Relaxed structures: I4/mcm Fe2B(001) on Pm-3m TbZn(110)

2 cells of Fe2B(001) on 3 of TbZn(110), with [010] along [1-10]; the film is strained by +4.7% and −1.3% in the plane and −1.9% along its normal. The learned potential PET-MAD placed the film on the substrate, for up to three pairs of terminations. DFT then relaxed up to 6 Å on each side of the interface, with the rest of the substrate held and the rest of the film rigid, and the same atoms of each slab alone.

The interface (24 B, 48 Fe, 15 Tb and 15 Zn atoms), relaxed in r2SCAN+rVV10:
102
Lattice="0 5.0151 0 -10.6387 0 0 0 0 38.4" pbc="T T F"
Zn -8.868 2.501 7.717
Zn -5.322 2.501 7.717
Zn -1.775 2.501 7.717
Tb -7.095 5.01 7.654
Tb -3.549 5.01 7.654
Tb -0.003 5.01 7.654
Zn -8.862 0 10.103
Zn -5.316 0 10.103
Zn -1.769 0 10.103
Tb -10.637 2.504 10.161
Tb -7.09 2.504 10.161
Tb -3.544 2.504 10.161
Tb -7.093 0 12.654
Tb -3.546 0 12.654
Tb 0 0 12.654
Zn -8.866 2.508 12.654
Zn -5.319 2.508 12.654
Zn -1.773 2.508 12.654
Zn -8.872 4.999 15.011
Zn -1.8 0.038 15.099
Zn -5.304 0.052 15.084
Tb -7.165 2.499 15.152
Tb -0.062 2.507 15.201
Tb -3.596 2.579 15.236
Tb -10.465 4.928 17.566
Tb -7.103 4.972 17.586
Tb -3.488 0.236 17.773
Zn -5.55 2.51 17.823
Zn -8.817 2.366 17.879
Zn -1.475 2.625 18.122
B -5.624 1.052 19.472
B -8.446 3.777 19.462
B -0.536 1.172 19.601
B -3.009 3.534 19.582
Fe -7.411 2.052 20.112
Fe -10.168 2.83 20.209
Fe -4.762 2.751 20.247
Fe -9.269 0.416 20.254
Fe -6.576 4.437 20.328
Fe -1.33 4.462 20.266
Fe -3.985 0.204 20.423
Fe -2.247 1.877 20.427
B -5.748 1.13 21.328
B -8.4 3.669 21.295
B -0.41 1.137 21.417
B -3.065 3.606 21.452
Fe -7.517 0.326 22.371
Fe -2.164 0.285 22.42
Fe -3.998 1.94 22.412
Fe -9.282 1.994 22.355
Fe -6.656 2.793 22.352
Fe -1.29 2.819 22.414
Fe -4.876 4.448 22.432
Fe -10.138 4.468 22.366
B -5.751 1.132 23.446
B -0.393 1.13 23.412
B -8.385 3.647 23.424
B -3.076 3.626 23.438
Fe -9.278 0.291 24.472
Fe -3.959 0.291 24.472
Fe -7.502 1.967 24.472
Fe -2.182 1.967 24.472
Fe -10.161 2.799 24.472
Fe -4.842 2.799 24.472
Fe -6.619 4.474 24.472
Fe -1.299 4.474 24.472
B -5.73 1.129 25.509
B -0.411 1.129 25.509
B -8.39 3.636 25.509
B -3.071 3.636 25.509
Fe -7.502 0.291 26.545
Fe -2.182 0.291 26.545
Fe -9.278 1.967 26.545
Fe -3.959 1.967 26.545
Fe -6.619 2.799 26.545
Fe -1.299 2.799 26.545
Fe -10.161 4.474 26.545
Fe -4.842 4.474 26.545
B -5.73 1.129 27.582
B -0.411 1.129 27.582
B -8.39 3.636 27.582
B -3.071 3.636 27.582
Fe -9.278 0.291 28.619
Fe -3.959 0.291 28.619
Fe -7.502 1.967 28.619
Fe -2.182 1.967 28.619
Fe -10.161 2.799 28.619
Fe -4.842 2.799 28.619
Fe -6.619 4.474 28.619
Fe -1.299 4.474 28.619
B -5.73 1.129 29.655
B -0.411 1.129 29.655
B -8.39 3.636 29.655
B -3.071 3.636 29.655
Fe -7.502 0.291 30.692
Fe -2.182 0.291 30.692
Fe -9.278 1.967 30.692
Fe -3.959 1.967 30.692
Fe -6.619 2.799 30.692
Fe -1.299 2.799 30.692
Fe -10.161 4.474 30.692
Fe -4.842 4.474 30.692

The strained slab of I4/mcm Fe2B(001) alone (24 B and 48 Fe atoms), relaxed in r2SCAN+rVV10:
72
Lattice="0 5.0151 0 -10.6387 0 0 0 0 25.6" pbc="T T F"
B -5.744 1.13 7.423
B -0.425 1.13 7.423
B -8.404 3.638 7.423
B -3.084 3.638 7.423
Fe -9.314 0.286 8.068
Fe -3.994 0.286 8.068
Fe -7.494 1.974 8.068
Fe -2.175 1.974 8.068
Fe -10.154 2.794 8.068
Fe -4.834 2.794 8.068
Fe -6.654 4.481 8.068
Fe -1.335 4.481 8.068
B -5.744 1.13 9.244
B -0.425 1.13 9.244
B -8.404 3.637 9.244
B -3.085 3.637 9.244
Fe -7.508 0.304 10.197
Fe -2.189 0.304 10.197
Fe -9.299 1.955 10.197
Fe -3.98 1.955 10.197
Fe -6.64 2.812 10.197
Fe -1.321 2.812 10.197
Fe -10.168 4.463 10.197
Fe -4.849 4.463 10.197
B -5.744 1.13 11.228
B -0.425 1.13 11.228
B -8.404 3.637 11.228
B -3.085 3.637 11.228
Fe -9.293 0.292 12.282
Fe -3.973 0.292 12.282
Fe -7.516 1.967 12.282
Fe -2.196 1.967 12.282
Fe -10.175 2.8 12.282
Fe -4.856 2.8 12.282
Fe -6.633 4.475 12.282
Fe -1.313 4.475 12.282
B -5.744 1.13 13.318
B -0.425 1.13 13.318
B -8.404 3.637 13.318
B -3.085 3.637 13.318
Fe -7.516 0.292 14.355
Fe -2.196 0.292 14.355
Fe -9.293 1.967 14.355
Fe -3.973 1.967 14.355
Fe -6.633 2.8 14.355
Fe -1.313 2.8 14.355
Fe -10.175 4.475 14.355
Fe -4.856 4.475 14.355
B -5.744 1.13 15.392
B -0.425 1.13 15.392
B -8.404 3.637 15.392
B -3.085 3.637 15.392
Fe -9.293 0.292 16.428
Fe -3.973 0.292 16.428
Fe -7.516 1.967 16.428
Fe -2.196 1.967 16.428
Fe -10.175 2.8 16.428
Fe -4.856 2.8 16.428
Fe -6.633 4.475 16.428
Fe -1.313 4.475 16.428
B -5.744 1.13 17.465
B -0.425 1.13 17.465
B -8.404 3.637 17.465
B -3.085 3.637 17.465
Fe -7.516 0.292 18.502
Fe -2.196 0.292 18.502
Fe -9.293 1.967 18.502
Fe -3.973 1.967 18.502
Fe -6.633 2.8 18.502
Fe -1.313 2.8 18.502
Fe -10.175 4.475 18.502
Fe -4.856 4.475 18.502

The interface (24 B, 48 Fe, 15 Tb and 15 Zn atoms), relaxed in r2SCAN+rVV10:
102
Lattice="0 5.0151 0 -10.6387 0 0 0 0 38.4" pbc="T T F"
Tb -7.095 5.01 7.221
Tb -3.549 5.01 7.221
Tb -0.003 5.01 7.221
Zn -8.868 2.501 7.284
Zn -5.322 2.501 7.284
Zn -1.775 2.501 7.284
Zn -8.862 0 9.67
Zn -5.316 0 9.67
Zn -1.769 0 9.67
Tb -10.637 2.504 9.728
Tb -7.09 2.504 9.728
Tb -3.544 2.504 9.728
Tb -7.093 0 12.221
Tb -3.546 0 12.221
Tb 0 0 12.221
Zn -8.866 2.508 12.221
Zn -5.319 2.508 12.221
Zn -1.773 2.508 12.221
Zn -5.348 0.014 14.702
Zn -1.789 0.013 14.717
Tb -7.054 2.539 14.691
Tb -0.028 2.509 14.723
Zn -8.869 0.002 14.785
Tb -3.541 2.518 14.768
Zn -8.731 2.696 17.055
Tb -0.046 0.055 17.324
Tb -3.685 5 17.274
Tb -7.139 0.19 17.358
Zn -5.595 2.682 17.413
Zn -1.874 2.418 17.46
B -3.899 2.404 18.804
B -9.4 2.183 18.96
Fe -5.633 1.413 19.645
Fe -7.564 3.114 19.553
Fe -2.23 3.391 19.684
Fe -4.941 4.031 19.659
Fe -8.519 0.556 19.809
Fe -2.97 0.757 19.753
Fe -0.543 1.495 19.755
Fe -10.25 3.936 19.773
B -3.955 2.393 20.692
B -6.651 4.833 20.73
B -9.312 2.294 20.776
B -1.305 4.864 20.882
Fe -10.181 0.64 21.827
Fe -4.865 0.691 21.782
Fe -7.511 1.515 21.764
Fe -2.239 1.556 21.838
Fe -0.423 3.146 21.841
Fe -5.726 3.166 21.757
Fe -8.371 3.982 21.779
Fe -3.113 4.03 21.814
B -9.285 2.33 22.836
B -6.633 4.844 22.789
B -1.334 4.853 22.833
B -3.997 2.353 22.886
Fe -8.392 0.66 23.864
Fe -3.092 0.666 23.898
Fe -5.754 1.508 23.876
Fe -0.422 1.515 23.89
Fe -7.532 3.17 23.878
Fe -2.232 3.183 23.901
Fe -10.195 4.02 23.895
Fe -4.895 4.028 23.876
B -9.304 2.344 24.928
B -3.984 2.344 24.928
B -6.644 4.852 24.928
B -1.325 4.852 24.928
Fe -10.192 0.674 25.964
Fe -4.873 0.674 25.964
Fe -7.532 1.507 25.964
Fe -2.213 1.507 25.964
Fe -5.755 3.182 25.964
Fe -0.436 3.182 25.964
Fe -8.415 4.014 25.964
Fe -3.096 4.014 25.964
B -9.304 2.344 27.001
B -3.984 2.344 27.001
B -6.644 4.852 27.001
B -1.325 4.852 27.001
Fe -8.415 0.674 28.038
Fe -3.096 0.674 28.038
Fe -5.755 1.507 28.038
Fe -0.436 1.507 28.038
Fe -7.532 3.182 28.038
Fe -2.213 3.182 28.038
Fe -10.192 4.014 28.038
Fe -4.873 4.014 28.038
B -9.304 2.344 29.074
B -3.984 2.344 29.074
B -6.644 4.852 29.074
B -1.325 4.852 29.074
Fe -10.192 0.674 30.111
Fe -4.873 0.674 30.111
Fe -7.532 1.507 30.111
Fe -2.213 1.507 30.111
Fe -5.755 3.182 30.111
Fe -0.436 3.182 30.111
Fe -8.415 4.014 30.111
Fe -3.096 4.014 30.111
B -6.644 4.852 31.148
B -1.325 4.852 31.148

The strained slab of I4/mcm Fe2B(001) alone (24 B and 48 Fe atoms), relaxed in r2SCAN+rVV10:
72
Lattice="0 5.0151 0 -10.6387 0 0 0 0 25.6" pbc="T T F"
B -9.309 2.344 6.89
B -3.99 2.344 6.89
Fe -8.411 0.683 7.589
Fe -3.091 0.683 7.59
Fe -5.728 1.491 7.58
Fe -0.409 1.491 7.58
Fe -7.57 3.196 7.581
Fe -2.25 3.196 7.581
Fe -10.208 4.005 7.589
Fe -4.889 4.005 7.589
B -6.649 4.851 8.642
B -1.33 4.851 8.642
B -9.309 2.344 8.715
B -3.99 2.344 8.715
Fe -10.215 0.659 9.678
Fe -4.896 0.659 9.678
Fe -7.543 1.512 9.669
Fe -2.224 1.512 9.669
Fe -5.756 3.175 9.669
Fe -0.436 3.175 9.669
Fe -8.403 4.028 9.678
Fe -3.084 4.028 9.678
B -9.309 2.344 10.705
B -3.99 2.344 10.705
B -6.649 4.851 10.695
B -1.33 4.851 10.695
Fe -8.411 0.667 11.756
Fe -3.092 0.667 11.756
Fe -5.749 1.516 11.756
Fe -0.429 1.516 11.756
Fe -7.55 3.171 11.756
Fe -2.231 3.171 11.756
Fe -10.207 4.02 11.756
Fe -4.887 4.02 11.756
B -9.309 2.344 12.8
B -3.99 2.344 12.8
B -6.649 4.851 12.8
B -1.33 4.851 12.8
Fe -10.198 0.674 13.837
Fe -4.878 0.674 13.837
Fe -7.538 1.506 13.837
Fe -2.219 1.506 13.837
Fe -5.761 3.181 13.837
Fe -0.442 3.181 13.837
Fe -8.421 4.014 13.837
Fe -3.101 4.014 13.837
B -9.309 2.344 14.873
B -3.99 2.344 14.873
B -6.649 4.851 14.873
B -1.33 4.851 14.873
Fe -8.421 0.674 15.91
Fe -3.101 0.674 15.91
Fe -5.761 1.506 15.91
Fe -0.442 1.506 15.91
Fe -7.538 3.181 15.91
Fe -2.219 3.181 15.91
Fe -10.198 4.014 15.91
Fe -4.878 4.014 15.91
B -9.309 2.344 16.947
B -3.99 2.344 16.947
B -6.649 4.851 16.947
B -1.33 4.851 16.947
Fe -10.198 0.674 17.983
Fe -4.878 0.674 17.983
Fe -7.538 1.506 17.983
Fe -2.219 1.506 17.983
Fe -5.761 3.181 17.983
Fe -0.442 3.181 17.983
Fe -8.421 4.014 17.983
Fe -3.101 4.014 17.983
B -6.649 4.851 19.02
B -1.33 4.851 19.02

The interface (24 B, 48 Fe, 15 Tb and 15 Zn atoms), relaxed in r2SCAN+rVV10:
102
Lattice="0 5.0151 0 -10.6387 0 0 0 0 38.4" pbc="T T F"
Tb -7.095 5.01 7.287
Tb -3.549 5.01 7.287
Tb -0.003 5.01 7.287
Zn -8.868 2.501 7.351
Zn -5.322 2.501 7.351
Zn -1.775 2.501 7.351
Zn -8.862 0 9.736
Zn -5.316 0 9.736
Zn -1.769 0 9.736
Tb -10.637 2.504 9.794
Tb -7.09 2.504 9.794
Tb -3.544 2.504 9.794
Tb -7.093 0 12.288
Tb -3.546 0 12.288
Tb 0 0 12.288
Zn -8.866 2.508 12.288
Zn -5.319 2.508 12.288
Zn -1.773 2.508 12.288
Zn -5.359 0.018 14.688
Tb -3.546 2.513 14.741
Zn -1.733 5.011 14.688
Zn -8.864 0.007 14.759
Tb -10.62 2.532 14.812
Tb -7.111 2.497 14.814
Tb -3.545 0.011 17.128
Tb -0.061 0.099 17.312
Zn -5.356 2.395 17.346
Zn -1.73 2.646 17.345
Tb -7.026 4.942 17.315
Zn -8.867 2.522 17.572
Fe -1.944 1.603 19.543
Fe -7.092 1.867 19.534
Fe -0.005 3.189 19.538
Fe -5.153 3.447 19.543
Fe -4.502 0.979 19.565
Fe -2.591 4.072 19.569
Fe -9.599 0.918 19.655
Fe -8.138 4.136 19.654
B -6.271 0.051 20.422
B -0.825 5.003 20.435
B -3.549 2.526 20.726
B -8.866 2.527 20.784
Fe -4.484 4.25 21.65
Fe -7.933 0.835 21.66
Fe -2.613 0.803 21.651
Fe -5.336 1.678 21.66
Fe -0.029 1.668 21.657
Fe -7.065 3.388 21.656
Fe -1.761 3.373 21.662
Fe -9.798 4.218 21.661
B -3.549 2.527 22.644
B -8.866 2.527 22.68
B -6.206 0.027 22.764
B -0.889 0.012 22.759
Fe -4.436 0.86 23.75
Fe -1.797 1.7 23.749
Fe -5.298 3.353 23.749
Fe -2.659 4.195 23.75
Fe -9.76 0.85 23.751
Fe -7.106 1.706 23.752
Fe -10.628 3.349 23.752
Fe -7.973 4.204 23.751
B -6.207 0.02 24.794
B -0.888 0.02 24.794
B -8.867 2.527 24.794
B -3.547 2.527 24.794
Fe -7.978 0.857 25.831
Fe -2.659 0.857 25.831
Fe -5.319 1.69 25.831
Fe 0.001 1.69 25.831
Fe -7.095 3.365 25.831
Fe -1.776 3.365 25.831
Fe -9.755 4.197 25.831
Fe -4.436 4.197 25.831
B -6.207 0.02 26.868
B -0.888 0.02 26.868
B -8.867 2.527 26.868
B -3.547 2.527 26.868
Fe -9.755 0.857 27.904
Fe -4.436 0.857 27.904
Fe -7.095 1.69 27.904
Fe -1.776 1.69 27.904
Fe -5.319 3.365 27.904
Fe 0.001 3.365 27.904
Fe -7.978 4.197 27.904
Fe -2.659 4.197 27.904
B -6.207 0.02 28.941
B -0.888 0.02 28.941
B -8.867 2.527 28.941
B -3.547 2.527 28.941
Fe -7.978 0.857 29.978
Fe -2.659 0.857 29.978
Fe -5.319 1.69 29.978
Fe 0.001 1.69 29.978
Fe -7.095 3.365 29.978
Fe -1.776 3.365 29.978
Fe -9.755 4.197 29.978
Fe -4.436 4.197 29.978
B -6.207 0.02 31.014
B -0.888 0.02 31.014
B -8.867 2.527 31.014
B -3.547 2.527 31.014

The strained slab of I4/mcm Fe2B(001) alone (24 B and 48 Fe atoms), relaxed in r2SCAN+rVV10:
72
Lattice="0 5.0151 0 -10.6387 0 0 0 0 25.6" pbc="T T F"
Fe -9.773 0.901 7.083
Fe -4.453 0.901 7.083
Fe -7.113 1.689 7.082
Fe -1.794 1.689 7.082
Fe -10.604 3.409 7.082
Fe -5.284 3.409 7.082
Fe -7.943 4.197 7.082
Fe -2.624 4.197 7.082
B -6.198 0.041 8.13
B -0.879 0.041 8.13
B -8.858 2.549 8.129
B -3.539 2.549 8.129
Fe -7.959 0.871 9.156
Fe -2.639 0.871 9.156
Fe -10.618 1.719 9.156
Fe -5.299 1.719 9.156
Fe -7.098 3.378 9.156
Fe -1.779 3.378 9.156
Fe -9.758 4.227 9.156
Fe -4.439 4.227 9.156
B -6.198 0.041 10.182
B -0.879 0.041 10.182
B -8.858 2.549 10.182
B -3.539 2.549 10.182
Fe -9.757 0.874 11.239
Fe -4.437 0.874 11.239
Fe -7.097 1.717 11.239
Fe -1.777 1.717 11.239
Fe -10.62 3.381 11.239
Fe -5.3 3.381 11.239
Fe -7.96 4.224 11.239
Fe -2.64 4.224 11.239
B -6.198 0.041 12.282
B -0.879 0.041 12.282
B -8.858 2.549 12.282
B -3.539 2.549 12.282
Fe -7.97 0.879 13.318
Fe -2.65 0.879 13.318
Fe -10.629 1.711 13.318
Fe -5.31 1.711 13.318
Fe -7.087 3.387 13.318
Fe -1.768 3.387 13.318
Fe -9.747 4.219 13.318
Fe -4.427 4.219 13.318
B -6.198 0.041 14.355
B -0.879 0.041 14.355
B -8.858 2.549 14.355
B -3.539 2.549 14.355
Fe -9.747 0.879 15.392
Fe -4.427 0.879 15.392
Fe -7.087 1.711 15.392
Fe -1.768 1.711 15.392
Fe -10.629 3.387 15.392
Fe -5.31 3.387 15.392
Fe -7.97 4.219 15.392
Fe -2.65 4.219 15.392
B -6.198 0.041 16.428
B -0.879 0.041 16.428
B -8.858 2.549 16.428
B -3.539 2.549 16.428
Fe -7.97 0.879 17.465
Fe -2.65 0.879 17.465
Fe -10.629 1.711 17.465
Fe -5.31 1.711 17.465
Fe -7.087 3.387 17.465
Fe -1.768 3.387 17.465
Fe -9.747 4.219 17.465
Fe -4.427 4.219 17.465
B -6.198 0.041 18.502
B -0.879 0.041 18.502
B -8.858 2.549 18.502
B -3.539 2.549 18.502
